Relaxed surfaces of RuAl (Pm-3m)

Miller indices refer to the conventional cell with roughly a = 3.0 Å. A slab's termination, or an adsorbate's site, needn't be the most stable one. Unless it was free, the lattice is the bulk crystal's, which may come from another functional.

A (110) slab (4 Al and 4 Ru atoms), relaxed in RPBE:
8
Lattice="3.0212 0 0 0 4.2726 0 0 0 20.8289" pbc="T T F"
Al 1.511 0 7.236
Ru 0 2.136 7.23
Al 1.511 2.136 9.349
Ru 0 0 9.365
Al 1.511 0 11.48
Ru 0 2.136 11.464
Ru 0 0 13.598
Al 1.511 2.136 13.592

A (110) slab with N added as an adsorbate (8 Al, 1 N and 8 Ru atoms), relaxed in RPBE with the first 8 atoms held:
17
Lattice="3.0212 4.2726 0 -3.0212 4.2726 0 0 0 20.8289" pbc="T T F"
Ru 0 2.136 5.98
Al -1.511 4.273 5.986
Al 1.511 4.273 5.986
Ru 0 6.409 5.98
Ru 0 0 8.115
Al -1.511 2.136 8.099
Al 1.511 2.136 8.099
Ru 0 4.273 8.115
Al -1.511 4.26 10.22
Al 1.511 4.286 10.18
Ru 0.019 2.138 10.255
Ru -0.019 6.411 10.255
Al 1.511 6.323 12.256
Al 1.511 2.318 12.405
Ru -2.938 4.304 12.447
Ru -0.083 4.304 12.446
N -1.51 4.915 13.505

A (110) slab with N added as an adsorbate (8 Al, 1 N and 8 Ru atoms), relaxed in RPBE with the first 8 atoms held:
17
Lattice="3.0212 4.2726 0 -3.0212 4.2726 0 0 0 20.8289" pbc="T T F"
Ru 0 2.136 5.98
Al -1.511 4.273 5.986
Al 1.511 4.273 5.986
Ru 0 6.409 5.98
Ru 0 0 8.115
Al -1.511 2.136 8.099
Al 1.511 2.136 8.099
Ru 0 4.273 8.115
Al -1.511 4.273 10.16
Al 1.511 4.273 10.228
Ru 0 2.136 10.262
Ru 0 6.409 10.262
Al -1.511 2.231 12.329
Al -1.511 6.314 12.329
Ru 0.046 4.273 12.479
Ru 2.975 4.273 12.479
N 1.511 4.273 13.596

A (110) slab with CO added as an adsorbate (8 Al, 1 C, 1 O and 8 Ru atoms), relaxed in RPBE with the first 8 atoms held:
18
Lattice="3.0212 4.2726 0 -3.0212 4.2726 0 0 0 20.8289" pbc="T T F"
Ru 0 2.136 5.98
Al -1.511 4.273 5.986
Al 1.511 4.273 5.986
Ru 0 6.409 5.98
Ru 0 0 8.115
Al -1.511 2.136 8.099
Al 1.511 2.136 8.099
Ru 0 4.273 8.115
Ru 0 2.158 10.229
Al -1.541 4.273 10.234
Al 1.541 4.273 10.234
Ru 0 6.387 10.229
Ru 0 4.272 12.285
Al -1.511 2.136 12.369
Al 1.511 2.136 12.369
Ru 0 0 12.532
C 0 8.544 14.421
O 0 8.542 15.586

A (110) slab with CO added as an adsorbate (8 Al, 1 C, 1 O and 8 Ru atoms), relaxed in RPBE with the first 8 atoms held:
18
Lattice="3.0212 4.2726 0 -3.0212 4.2726 0 0 0 20.8289" pbc="T T F"
Ru 0 2.136 5.98
Al -1.511 4.273 5.986
Al 1.511 4.273 5.986
Ru 0 6.409 5.98
Ru 0 0 8.115
Al -1.511 2.136 8.099
Al 1.511 2.136 8.099
Ru 0 4.273 8.115
Ru 0 2.137 10.222
Al 1.511 4.273 10.19
Ru 0 6.409 10.222
Al -1.511 4.273 10.266
Al 1.51 2.171 12.33
Al 1.51 6.376 12.33
Ru -3.016 4.274 12.428
Ru -0.009 4.274 12.428
C -1.508 4.272 13.839
O -1.517 4.27 15.031
